Relaxed structures from a DFT study of OH on Se's site in free-standing monolayer 2H-WSe2

They can include metastable forms and reference structures, such as a clean host or a free molecule. Learned potentials proposed many of the starting structures, and made any amorphous part.

A slab (HOSe71W36, charge -1), relaxed in r2SCAN+rVV10:
109
Lattice="19.7951 0 0 -9.8975 17.143 0 0 0 19" pbc="T T F"
Se -0.001 1.904 7.333
Se 3.272 1.94 7.666
Se 6.593 1.911 7.688
Se 9.898 1.909 7.704
Se 13.203 1.91 7.689
Se 16.523 1.939 7.666
Se -1.666 4.721 7.665
Se 1.668 4.72 7.666
Se 4.965 4.771 7.683
Se 8.252 4.763 7.711
Se 11.545 4.763 7.711
Se 14.831 4.77 7.684
Se -3.302 7.61 7.689
Se 0 7.609 7.667
Se 3.302 7.611 7.688
Se 6.602 7.62 7.711
Se 9.898 7.618 7.716
Se 13.194 7.62 7.711
Se -4.953 10.473 7.704
Se -1.651 10.471 7.696
Se 1.652 10.471 7.696
Se 4.954 10.473 7.704
Se 8.248 10.472 7.711
Se 11.547 10.472 7.711
Se -6.607 13.335 7.689
Se -3.304 13.333 7.696
Se 0 13.333 7.693
Se 3.305 13.333 7.696
Se 6.607 13.334 7.689
Se 9.898 13.315 7.683
Se -8.292 16.195 7.665
Se -4.957 16.195 7.667
Se -1.652 16.194 7.696
Se 1.653 16.194 7.696
Se 4.957 16.195 7.668
Se 8.292 16.195 7.667
W 0.001 0.24 9.242
W -1.442 2.737 9.242
W 1.44 2.735 9.241
W 3.277 0.012 9.306
W 6.579 0.003 9.349
W 13.217 0.003 9.35
W 16.518 0.012 9.307
W 4.948 2.882 9.343
W 14.849 2.881 9.344
W 0.001 5.688 9.306
W 3.321 5.7 9.343
W 16.476 5.699 9.344
W -1.642 8.552 9.349
W 1.643 8.552 9.349
W -4.961 14.301 9.349
W 4.962 14.3 9.35
W 8.271 14.274 9.344
W 11.525 14.274 9.343
W 9.898 0.002 9.361
W 8.24 2.851 9.368
W 11.556 2.851 9.368
W 6.596 5.712 9.37
W 9.898 5.713 9.379
W 13.2 5.712 9.371
W -4.939 8.566 9.368
W 4.94 8.566 9.368
W 8.248 8.571 9.379
W 11.548 8.571 9.379
W -6.597 11.438 9.368
W -3.301 11.427 9.361
W 0 11.426 9.356
W 3.302 11.427 9.361
W 6.598 11.438 9.368
W 9.898 11.432 9.371
W -1.651 14.286 9.356
W 1.652 14.286 9.357
O -0.002 1.904 10.677
Se 3.189 1.921 10.951
Se 6.568 1.901 11.022
Se 9.898 1.901 11.03
Se 13.228 1.901 11.022
Se 16.606 1.92 10.952
Se -1.608 4.659 10.952
Se 1.609 4.657 10.951
Se 4.939 4.755 11.028
Se 8.243 4.755 11.037
Se 11.553 4.755 11.037
Se 14.857 4.755 11.029
Se -3.281 7.593 11.021
Se 0 7.569 11
Se 3.281 7.593 11.022
Se 6.591 7.617 11.037
Se 9.898 7.618 11.044
Se 13.205 7.617 11.037
Se -4.946 10.477 11.029
Se -1.647 10.462 11.016
Se 1.647 10.462 11.016
Se 4.946 10.477 11.03
Se 8.245 10.483 11.037
Se 11.551 10.483 11.037
Se -3.31 13.342 11.016
Se 0 13.333 11.02
Se 3.31 13.342 11.016
Se 9.898 13.345 11.029
Se -6.611 13.361 11.021
Se 6.611 13.361 11.022
Se -4.992 16.215 11
Se -1.663 16.195 11.016
Se 1.663 16.194 11.017
Se 4.992 16.215 11.001
Se -8.316 16.277 10.952
Se 8.318 16.277 10.952
H -0.003 1.903 11.667

A slab (HOSe71W36, charge -1), relaxed in r2SCAN+rVV10:
109
Lattice="19.7951 0 0 -9.8975 17.143 0 0 0 19" pbc="T T F"
Se 0.001 1.916 7.334
Se 3.273 1.949 7.666
Se 6.593 1.92 7.688
Se 9.898 1.919 7.703
Se 13.204 1.92 7.688
Se 16.524 1.949 7.666
Se -1.666 4.731 7.666
Se 1.667 4.73 7.666
Se 4.964 4.78 7.683
Se 8.251 4.773 7.709
Se 11.545 4.773 7.709
Se 14.832 4.78 7.683
Se -3.301 7.62 7.688
Se 0.001 7.619 7.667
Se 3.302 7.62 7.688
Se 6.602 7.63 7.709
Se 9.898 7.628 7.714
Se 13.195 7.63 7.709
Se -4.953 10.483 7.703
Se -1.651 10.481 7.695
Se 1.652 10.481 7.695
Se 4.954 10.483 7.703
Se 8.248 10.482 7.709
Se 11.548 10.482 7.709
Se -6.606 13.345 7.688
Se -3.304 13.343 7.695
Se 0.001 13.343 7.692
Se 3.305 13.343 7.695
Se 6.608 13.345 7.688
Se 9.898 13.325 7.683
Se -8.293 16.206 7.667
Se -4.957 16.205 7.667
Se -1.652 16.204 7.695
Se 1.653 16.204 7.695
Se 4.958 16.205 7.667
Se 8.294 16.206 7.667
W 0.001 0.253 9.242
W -1.442 2.746 9.242
W 1.443 2.746 9.242
W 3.278 0.022 9.307
W 6.579 0.013 9.349
W 13.217 0.013 9.349
W 16.519 0.022 9.307
W 4.947 2.891 9.343
W 14.849 2.891 9.343
W 0.001 5.699 9.307
W 3.32 5.71 9.343
W 16.476 5.71 9.343
W -1.642 8.562 9.349
W 1.644 8.562 9.349
W -4.961 14.31 9.349
W 4.963 14.31 9.349
W 8.271 14.283 9.343
W 11.525 14.283 9.343
W 9.898 0.012 9.36
W 8.24 2.861 9.367
W 11.556 2.861 9.367
W 6.596 5.722 9.369
W 9.898 5.723 9.377
W 13.201 5.722 9.369
W -4.939 8.576 9.367
W 4.94 8.576 9.367
W 8.248 8.581 9.377
W 11.549 8.581 9.377
W -6.597 11.448 9.367
W -3.301 11.437 9.36
W 0.001 11.436 9.355
W 3.302 11.437 9.36
W 6.598 11.448 9.367
W 9.898 11.441 9.369
W -1.651 14.296 9.356
W 1.652 14.296 9.356
O 0.001 1.917 10.676
Se 3.19 1.929 10.953
Se 6.568 1.911 11.021
Se 9.898 1.911 11.028
Se 13.228 1.911 11.021
Se 16.606 1.929 10.953
Se -1.608 4.669 10.952
Se 1.61 4.669 10.952
Se 4.939 4.765 11.028
Se 8.243 4.765 11.035
Se 11.553 4.765 11.035
Se 14.857 4.765 11.028
Se -3.281 7.604 11.021
Se 0.001 7.58 11
Se 3.282 7.604 11.021
Se 6.591 7.627 11.035
Se 9.898 7.628 11.042
Se 13.205 7.627 11.035
Se -4.946 10.487 11.028
Se -1.646 10.472 11.015
Se 1.648 10.472 11.015
Se 4.947 10.487 11.028
Se 8.246 10.493 11.035
Se 11.551 10.493 11.035
Se 0.001 13.343 11.019
Se -6.61 13.37 11.021
Se -3.309 13.352 11.015
Se 3.311 13.352 11.015
Se 6.612 13.37 11.021
Se 9.898 13.354 11.028
Se -4.991 16.224 11
Se -1.662 16.204 11.015
Se 1.664 16.204 11.015
Se 4.992 16.224 11
Se -8.317 16.287 10.952
Se 8.318 16.287 10.952
H 0.001 1.916 11.666

A slab (HOSe71W36, charge -1), relaxed in r2SCAN+rVV10:
109
Lattice="19.7951 0 0 -9.8975 17.143 0 0 0 19" pbc="T T F"
Se -0.094 1.96 7.607
Se -4.854 16.131 7.674
Se 16.444 1.927 7.818
Se 1.652 4.749 7.818
Se -1.694 4.796 7.817
Se 8.26 16.195 7.818
Se 3.278 1.863 7.874
Se 6.592 1.878 7.888
Se 9.893 1.903 7.897
Se 13.177 1.911 7.884
Se 4.945 4.732 7.883
Se 8.233 4.748 7.912
Se 11.527 4.769 7.906
Se 14.813 4.782 7.875
Se -3.315 7.635 7.883
Se 0 7.624 7.864
Se 3.304 7.598 7.894
Se 6.597 7.612 7.908
Se 9.889 7.624 7.914
Se 13.181 7.635 7.905
Se -4.949 10.484 7.896
Se -1.64 10.475 7.889
Se 1.662 10.47 7.895
Se 4.96 10.47 7.905
Se 8.254 10.481 7.908
Se 11.551 10.496 7.913
Se -3.289 13.33 7.913
Se 0.017 13.326 7.89
Se 3.312 13.327 7.896
Se 6.619 13.34 7.894
Se -6.58 13.354 7.888
Se 9.918 13.352 7.882
Se -8.218 16.231 7.877
Se -1.642 16.191 7.917
Se 1.658 16.183 7.888
Se 4.945 16.189 7.865
W -0.072 0.181 9.437
H 1.531 1.016 9.371
W -1.635 2.849 9.414
W 1.459 2.828 9.436
W 13.208 0.001 9.545
W 16.514 0.023 9.494
W 4.921 2.83 9.538
W 14.841 2.871 9.529
W -0.01 5.688 9.493
W 3.275 5.667 9.536
W 16.482 5.713 9.528
W -1.646 8.562 9.544
W 1.648 8.552 9.547
W -8.241 14.319 9.537
W 4.966 14.298 9.547
W 8.277 14.332 9.537
W -4.931 14.399 9.546
W -6.303 16.98 9.511
W -3.399 17.069 9.546
W 9.929 0.006 9.562
W 8.245 2.832 9.565
W 11.541 2.858 9.563
W 6.576 5.701 9.566
W 9.882 5.715 9.575
W 13.185 5.723 9.562
W -4.953 8.579 9.563
W 4.945 8.559 9.566
W 8.243 8.575 9.576
W 11.539 8.584 9.575
W -6.579 11.447 9.565
W -3.29 11.406 9.561
W 0.013 11.423 9.558
W 3.311 11.422 9.562
W 6.608 11.438 9.567
W 9.898 11.457 9.566
W -1.621 14.271 9.559
W 1.663 14.28 9.559
O -0.127 1.978 10.482
Se 3.182 1.854 11.117
Se 16.556 1.927 11.15
Se -1.638 4.7 11.149
Se -8.258 16.316 11.113
Se 6.562 1.874 11.215
Se 9.896 1.899 11.233
Se 13.214 1.908 11.21
Se 1.588 4.666 11.17
Se 4.913 4.715 11.213
Se 8.224 4.741 11.228
Se 11.541 4.762 11.231
Se 14.849 4.761 11.207
Se -3.293 7.605 11.21
Se -0.004 7.572 11.19
Se 3.282 7.573 11.209
Se 6.586 7.606 11.234
Se 9.89 7.623 11.24
Se 13.194 7.627 11.231
Se -4.944 10.484 11.232
Se -1.636 10.459 11.221
Se 1.658 10.456 11.218
Se 4.956 10.473 11.228
Se 8.253 10.494 11.235
Se 11.553 10.507 11.227
Se -3.299 13.339 11.2
Se 0.017 13.325 11.229
Se 3.322 13.338 11.218
Se -6.592 13.382 11.214
Se 6.63 13.372 11.21
Se 9.919 13.389 11.214
Se -1.655 16.194 11.196
Se 1.673 16.188 11.224
Se 4.989 16.218 11.192
Se 8.3 16.293 11.173
Se -4.896 16.155 11.393

A slab (HOSe71W36, charge -1, net moment 2 μB), relaxed in r2SCAN+rVV10:
109
Lattice="19.7951 0 0 -9.8975 17.143 0 0 0 19" pbc="T T F"
Se -0.08 1.95 7.665
Se -4.86 16.139 7.842
Se 3.292 1.893 7.917
Se 6.599 1.895 7.947
Se 13.179 1.91 7.941
Se 16.451 1.926 7.873
Se -1.691 4.789 7.873
Se 1.649 4.758 7.876
Se 4.946 4.753 7.941
Se 14.817 4.778 7.933
Se -3.313 7.631 7.941
Se -0.003 7.626 7.922
Se 3.3 7.607 7.949
Se -1.643 10.473 7.945
Se 1.658 10.472 7.95
Se -6.59 13.337 7.947
Se 3.306 13.327 7.95
Se 6.609 13.337 7.949
Se 9.903 13.339 7.941
Se -8.243 16.202 7.917
Se 1.655 16.186 7.945
Se 4.94 16.188 7.922
Se 8.25 16.192 7.876
Se 9.893 1.906 7.957
Se 8.239 4.759 7.965
Se 11.531 4.768 7.961
Se 6.596 7.616 7.966
Se 9.889 7.623 7.971
Se 13.183 7.629 7.961
Se -4.952 10.479 7.957
Se 4.954 10.472 7.959
Se 8.248 10.479 7.966
Se 11.545 10.484 7.965
Se -3.282 13.316 7.955
Se 0.013 13.325 7.95
Se -1.626 16.183 7.955
H 1.546 1.011 9.408
W 16.509 0.024 9.549
W -0.07 0.147 9.493
W -1.629 2.844 9.469
W 1.487 2.843 9.493
W -0.014 5.69 9.549
W 13.204 0.002 9.599
W 4.936 2.849 9.593
W 8.239 2.848 9.62
W 11.543 2.86 9.618
W 14.847 2.867 9.584
W 3.269 5.679 9.591
W 6.582 5.705 9.621
W 9.886 5.714 9.63
W 13.187 5.719 9.617
W 16.487 5.708 9.584
W -1.649 8.563 9.599
W 1.645 8.558 9.602
W 4.941 8.565 9.622
W 8.241 8.575 9.631
W 11.542 8.581 9.63
W 14.842 8.573 9.618
W -6.596 11.44 9.62
W -3.289 11.413 9.616
W 0.006 11.418 9.613
W 3.305 11.424 9.617
W 6.599 11.437 9.622
W 9.897 11.446 9.621
W -8.249 14.3 9.593
W -4.927 14.311 9.602
W -1.632 14.275 9.613
W 1.661 14.285 9.613
W 4.958 14.295 9.602
W 8.262 14.328 9.591
W -6.413 17.035 9.563
W -3.31 17.111 9.602
W 0.019 17.141 9.616
O -0.109 1.966 10.515
Se 3.198 1.883 11.185
Se 16.563 1.925 11.204
Se -1.634 4.693 11.204
Se 1.587 4.678 11.224
Se -0.006 7.575 11.244
Se 4.983 16.216 11.244
Se -8.281 16.289 11.186
Se 8.288 16.286 11.224
Se 6.57 1.889 11.266
Se 9.895 1.901 11.282
Se 13.216 1.907 11.263
Se 4.913 4.735 11.265
Se 8.23 4.752 11.286
Se 11.544 4.761 11.286
Se 14.853 4.758 11.26
Se -3.292 7.6 11.264
Se 3.279 7.583 11.265
Se 6.585 7.611 11.287
Se 9.891 7.622 11.293
Se 13.196 7.621 11.286
Se -4.947 10.48 11.282
Se -1.64 10.457 11.275
Se 1.653 10.459 11.273
Se 4.949 10.475 11.283
Se 8.248 10.491 11.287
Se 11.546 10.496 11.286
Se -3.29 13.324 11.268
Se 0.014 13.325 11.277
Se 3.315 13.338 11.273
Se -6.6 13.366 11.266
Se 6.619 13.368 11.264
Se 9.902 13.377 11.265
Se -4.898 16.161 11.335
Se -1.638 16.186 11.268
Se 1.67 16.191 11.275

A slab (HOSe71W36, charge -1), relaxed in HSE06:
109
Lattice="19.7233 0 0 -9.8616 17.0809 0 0 0 19" pbc="T T F"
Se 0 1.898 7.341
Se 3.259 1.935 7.667
Se 6.569 1.905 7.685
Se 9.863 1.903 7.699
Se 13.156 1.905 7.686
Se 16.466 1.934 7.666
Se -1.659 4.702 7.666
Se 1.662 4.7 7.667
Se 8.223 4.746 7.706
Se 11.503 4.746 7.706
Se 4.949 4.755 7.68
Se 14.777 4.754 7.68
Se -3.289 7.582 7.686
Se 0.001 7.582 7.663
Se 3.291 7.582 7.685
Se 6.579 7.593 7.706
Se 9.863 7.591 7.71
Se 13.147 7.593 7.706
Se -4.934 10.436 7.699
Se -1.645 10.433 7.692
Se 1.647 10.433 7.692
Se 4.936 10.435 7.699
Se 8.219 10.434 7.706
Se 11.506 10.434 7.706
Se -6.583 13.287 7.686
Se -3.292 13.285 7.692
Se 0.001 13.285 7.689
Se 3.293 13.285 7.692
Se 6.585 13.287 7.685
Se 9.863 13.265 7.68
Se -8.264 16.139 7.667
Se -4.938 16.137 7.664
Se -1.646 16.136 7.692
Se 1.648 16.136 7.692
Se 4.94 16.136 7.664
Se 8.266 16.139 7.667
W 0.002 0.241 9.242
W -1.436 2.727 9.242
W 1.436 2.726 9.242
W 3.268 0.011 9.302
W 6.556 0.003 9.342
W 13.169 0.003 9.342
W 16.457 0.011 9.302
W 4.931 2.875 9.338
W 14.795 2.874 9.338
W 0.001 5.671 9.302
W 3.313 5.679 9.338
W 16.413 5.678 9.338
W -1.636 8.522 9.342
W 1.638 8.521 9.342
W 0.001 11.385 9.349
W -4.943 14.249 9.342
W -1.645 14.235 9.349
W 1.646 14.235 9.349
W 4.945 14.249 9.342
W 8.244 14.22 9.338
W 11.481 14.22 9.338
W 9.863 0.003 9.353
W 8.211 2.841 9.36
W 11.514 2.842 9.36
W 6.574 5.693 9.363
W 9.863 5.693 9.37
W 13.152 5.692 9.362
W -4.922 8.536 9.36
W 4.923 8.536 9.36
W 8.219 8.54 9.37
W 11.507 8.54 9.37
W -6.573 11.396 9.36
W -3.289 11.385 9.353
W 3.291 11.385 9.353
W 6.575 11.396 9.36
W 9.863 11.389 9.363
O -0.002 1.898 10.676
Se 3.183 1.914 10.944
Se 16.542 1.913 10.944
Se -1.603 4.646 10.944
Se 1.606 4.645 10.943
Se -8.283 16.215 10.944
Se 8.286 16.215 10.943
Se 6.546 1.895 11.01
Se 9.863 1.895 11.018
Se 13.179 1.895 11.01
Se 4.925 4.741 11.019
Se 8.215 4.738 11.025
Se 11.511 4.738 11.025
Se 14.8 4.74 11.019
Se 0.001 7.544 10.991
Se -3.269 7.567 11.01
Se 3.271 7.567 11.01
Se 6.568 7.591 11.025
Se 9.863 7.591 11.032
Se 13.157 7.591 11.025
Se -4.927 10.44 11.018
Se -1.64 10.424 11.005
Se 1.642 10.424 11.005
Se 4.929 10.44 11.018
Se 8.216 10.445 11.025
Se 11.509 10.445 11.025
Se -6.586 13.312 11.01
Se -3.297 13.294 11.005
Se 0.001 13.285 11.009
Se 3.299 13.294 11.005
Se 6.588 13.311 11.01
Se 9.863 13.293 11.02
Se -1.656 16.136 11.005
Se 1.658 16.136 11.005
Se -4.971 16.156 10.991
Se 4.972 16.155 10.991
H -0.005 1.897 11.659

A slab (HOSe71W36, charge -1), relaxed in HSE06:
109
Lattice="19.7233 0 0 -9.8616 17.0809 0 0 0 19" pbc="T T F"
Se -0.109 1.96 7.629
Se -4.811 16.061 7.713
Se 16.374 1.922 7.83
Se 1.637 4.736 7.831
Se -1.696 4.785 7.83
Se 8.222 16.141 7.831
Se 3.249 1.85 7.903
Se 6.561 1.868 7.903
Se 9.851 1.895 7.907
Se 13.121 1.905 7.894
Se 4.921 4.715 7.892
Se 8.198 4.731 7.922
Se 11.479 4.753 7.914
Se 14.753 4.767 7.886
Se -3.308 7.611 7.894
Se -0.004 7.599 7.875
Se 3.289 7.57 7.905
Se 6.57 7.584 7.918
Se 9.85 7.598 7.923
Se 13.129 7.609 7.914
Se -4.934 10.448 7.906
Se -1.633 10.435 7.9
Se 1.658 10.429 7.905
Se 4.942 10.432 7.915
Se 8.223 10.445 7.918
Se 11.507 10.462 7.923
Se -6.555 13.311 7.903
Se -3.263 13.27 7.917
Se 0.024 13.271 7.9
Se 3.302 13.277 7.905
Se 6.594 13.294 7.906
Se 9.882 13.308 7.892
Se -1.619 16.118 7.918
Se 1.652 16.124 7.9
Se 4.922 16.131 7.875
Se -8.194 16.189 7.904
H 1.51 1.023 9.385
W -1.645 2.847 9.425
W 16.444 0.024 9.503
W -0.09 0.189 9.451
W 1.435 2.829 9.45
W 4.896 2.826 9.546
W 14.778 2.862 9.536
W 3.259 5.646 9.545
W -0.017 5.674 9.503
W 16.415 5.698 9.536
W -8.217 14.274 9.546
W 8.246 14.282 9.545
W -6.272 16.91 9.52
W 9.888 0.001 9.568
W 13.157 0.003 9.552
W 8.207 2.821 9.571
W 11.492 2.849 9.569
W 6.546 5.679 9.572
W 9.842 5.695 9.58
W 13.13 5.704 9.568
W -1.643 8.531 9.552
W 1.639 8.52 9.555
W 4.926 8.527 9.573
W 8.21 8.545 9.582
W 11.494 8.556 9.58
W 14.784 8.551 9.569
W -6.557 11.409 9.571
W -3.276 11.364 9.568
W 0.015 11.377 9.566
W 3.299 11.38 9.569
W 6.583 11.397 9.573
W 9.86 11.419 9.572
W -1.606 14.212 9.566
W 1.66 14.225 9.566
W 4.945 14.247 9.555
W -4.888 14.312 9.554
W -3.336 17.002 9.554
O -0.146 1.982 10.488
Se 3.16 1.844 11.109
Se -8.232 16.269 11.109
Se 6.533 1.864 11.215
Se 9.854 1.891 11.235
Se 13.157 1.903 11.214
Se 16.482 1.923 11.156
Se -1.643 4.692 11.155
Se 1.575 4.659 11.18
Se 4.891 4.698 11.219
Se 8.19 4.724 11.23
Se 11.492 4.746 11.233
Se 14.787 4.747 11.21
Se -0.008 7.549 11.197
Se 3.268 7.546 11.213
Se -3.287 7.581 11.214
Se 6.56 7.578 11.237
Se 9.851 7.597 11.242
Se 13.141 7.601 11.233
Se -4.929 10.448 11.235
Se -1.63 10.419 11.225
Se 1.653 10.416 11.223
Se 4.938 10.434 11.231
Se 8.222 10.457 11.237
Se 11.509 10.472 11.229
Se -6.566 13.337 11.215
Se -3.272 13.278 11.21
Se 0.024 13.271 11.233
Se 3.311 13.287 11.223
Se 6.604 13.324 11.212
Se 9.882 13.343 11.219
Se -1.631 16.122 11.21
Se 1.667 16.129 11.225
Se 4.964 16.159 11.197
Se 8.258 16.234 11.18
Se -4.851 16.084 11.371

A slab (HOSe71W36, charge -1, net moment 2 μB), relaxed in HSE06:
109
Lattice="19.7233 0 0 -9.8616 17.0809 0 0 0 19" pbc="T T F"
Se -0.086 1.947 7.674
Se -4.831 16.075 7.84
Se 3.272 1.883 7.926
Se 6.573 1.888 7.945
Se 13.129 1.904 7.937
Se 16.387 1.92 7.871
Se 1.639 4.745 7.874
Se 4.926 4.737 7.937
Se -1.687 4.776 7.871
Se 14.761 4.763 7.93
Se -3.303 7.605 7.936
Se -0.005 7.602 7.919
Se 3.287 7.581 7.945
Se -1.637 10.435 7.941
Se 1.651 10.436 7.945
Se -6.567 13.292 7.945
Se -3.265 13.265 7.95
Se 0.014 13.277 7.945
Se 3.293 13.28 7.945
Se 6.584 13.291 7.945
Se 9.865 13.293 7.937
Se -1.615 16.123 7.95
Se 1.649 16.128 7.941
Se 4.919 16.131 7.919
Se 8.215 16.135 7.875
Se -8.213 16.153 7.927
Se 9.856 1.9 7.952
Se 8.208 4.742 7.96
Se 11.487 4.752 7.956
Se 6.571 7.59 7.96
Se 9.852 7.597 7.965
Se 13.133 7.603 7.956
Se -4.935 10.442 7.952
Se 4.935 10.436 7.954
Se 8.217 10.442 7.96
Se 11.502 10.448 7.96
H 1.523 1.019 9.407
W 16.442 0.025 9.545
W -0.081 0.142 9.494
W -1.634 2.841 9.467
W 1.48 2.846 9.494
W -0.018 5.676 9.545
W 9.881 -0.001 9.608
W 13.154 0.003 9.593
W 4.918 2.843 9.587
W 8.209 2.838 9.612
W 11.499 2.851 9.61
W 14.789 2.858 9.578
W 3.257 5.662 9.585
W 6.556 5.686 9.613
W 9.849 5.695 9.621
W 13.136 5.701 9.609
W 16.425 5.691 9.578
W -1.644 8.534 9.592
W 1.638 8.53 9.595
W 4.923 8.535 9.613
W 8.21 8.545 9.622
W 14.786 8.544 9.61
W 11.498 8.551 9.621
W -6.571 11.399 9.612
W -3.277 11.371 9.608
W 0.007 11.378 9.605
W 3.292 11.384 9.609
W 6.575 11.397 9.613
W 9.859 11.406 9.613
W -8.222 14.247 9.588
W -1.623 14.222 9.606
W 1.655 14.233 9.605
W 4.937 14.244 9.595
W -4.902 14.252 9.596
W 8.23 14.276 9.586
W -6.375 16.966 9.56
W -3.288 17.047 9.596
O -0.117 1.965 10.501
Se 3.185 1.873 11.171
Se 16.494 1.92 11.197
Se -1.633 4.683 11.197
Se 1.58 4.673 11.22
Se 14.795 4.743 11.249
Se -0.008 7.554 11.235
Se -8.248 16.233 11.171
Se 4.96 16.157 11.235
Se 8.248 16.223 11.22
Se 6.546 1.883 11.254
Se 9.859 1.895 11.271
Se 13.164 1.902 11.253
Se 4.895 4.721 11.256
Se 8.199 4.736 11.273
Se 11.5 4.746 11.274
Se -3.283 7.576 11.253
Se 3.267 7.558 11.254
Se 6.561 7.585 11.275
Se 9.853 7.596 11.281
Se 13.145 7.596 11.274
Se -4.93 10.442 11.271
Se -1.634 10.421 11.264
Se 1.647 10.423 11.263
Se 4.93 10.438 11.271
Se 8.217 10.454 11.275
Se 11.503 10.459 11.273
Se -6.576 13.317 11.254
Se -3.274 13.273 11.259
Se 0.015 13.276 11.267
Se 3.302 13.29 11.263
Se 6.593 13.319 11.254
Se 9.864 13.328 11.256
Se -4.867 16.095 11.326
Se -1.626 16.126 11.259
Se 1.664 16.132 11.264

A slab (HOSe71W36, charge -1), relaxed in HSE06:
109
Lattice="19.7233 0 0 -9.8616 17.0809 0 0 0 19" pbc="T T F"
Se -0.11 1.961 7.63
Se -4.814 16.063 7.711
Se 16.374 1.922 7.829
Se 1.636 4.735 7.831
Se -1.696 4.785 7.829
Se 8.222 16.143 7.831
Se 3.246 1.851 7.903
Se 6.558 1.868 7.901
Se 9.85 1.895 7.904
Se 13.122 1.905 7.892
Se 4.919 4.714 7.892
Se 8.196 4.731 7.92
Se 11.478 4.753 7.911
Se 14.753 4.767 7.883
Se -3.308 7.611 7.891
Se -0.004 7.598 7.874
Se 3.288 7.569 7.905
Se 6.569 7.584 7.916
Se 9.848 7.599 7.919
Se 13.128 7.61 7.911
Se -4.934 10.449 7.903
Se -1.633 10.435 7.897
Se 1.658 10.429 7.903
Se 4.941 10.432 7.913
Se 8.222 10.447 7.916
Se 11.506 10.463 7.92
Se -6.557 13.313 7.9
Se -3.264 13.271 7.914
Se 0.024 13.271 7.897
Se 3.302 13.277 7.904
Se 6.594 13.295 7.905
Se 9.881 13.31 7.892
Se -1.62 16.119 7.915
Se 1.652 16.124 7.898
Se 4.923 16.132 7.875
Se -8.195 16.192 7.904
H 1.509 1.025 9.386
W 18.076 2.848 9.426
W 16.444 0.025 9.504
W -0.09 0.19 9.452
W 1.434 2.829 9.452
W 4.894 2.825 9.545
W 14.777 2.864 9.534
W 3.257 5.645 9.544
W -0.018 5.674 9.503
W 16.414 5.698 9.534
W -1.643 8.531 9.549
W -8.217 14.276 9.545
W 8.245 14.284 9.545
W -6.274 16.911 9.52
W 9.887 0.001 9.565
W 13.157 0.004 9.55
W 8.206 2.821 9.569
W 11.491 2.849 9.566
W 6.545 5.679 9.571
W 9.841 5.696 9.577
W 13.13 5.704 9.564
W 1.639 8.52 9.553
W 4.925 8.528 9.572
W 8.209 8.545 9.579
W 11.493 8.556 9.576
W 14.783 8.551 9.565
W -6.558 11.411 9.568
W -3.276 11.364 9.564
W 0.015 11.377 9.563
W 3.299 11.38 9.568
W 6.582 11.398 9.572
W 9.859 11.42 9.57
W -1.607 14.213 9.563
W 1.66 14.226 9.563
W 4.946 14.248 9.554
W -4.889 14.313 9.552
W -3.336 17.003 9.552
O -0.146 1.982 10.49
Se 3.158 1.844 11.111
Se -8.233 16.27 11.109
Se 6.532 1.863 11.213
Se 9.853 1.891 11.232
Se 13.156 1.903 11.211
Se 16.48 1.924 11.155
Se -1.644 4.693 11.155
Se 1.574 4.66 11.181
Se 4.89 4.698 11.218
Se 8.19 4.724 11.227
Se 11.491 4.747 11.229
Se 14.785 4.749 11.208
Se -0.009 7.55 11.196
Se 3.268 7.546 11.211
Se -3.289 7.582 11.21
Se 6.56 7.578 11.235
Se 9.851 7.598 11.238
Se 13.14 7.602 11.229
Se -4.93 10.448 11.231
Se -1.631 10.42 11.222
Se 1.652 10.417 11.221
Se 4.937 10.434 11.23
Se 8.222 10.457 11.235
Se 11.509 10.472 11.226
Se -6.566 13.338 11.212
Se -3.273 13.279 11.207
Se 0.023 13.271 11.23
Se 3.31 13.288 11.221
Se 6.604 13.324 11.212
Se 9.882 13.343 11.218
Se -1.631 16.122 11.207
Se 1.666 16.129 11.223
Se 4.963 16.16 11.197
Se 8.257 16.234 11.182
Se -4.852 16.085 11.37
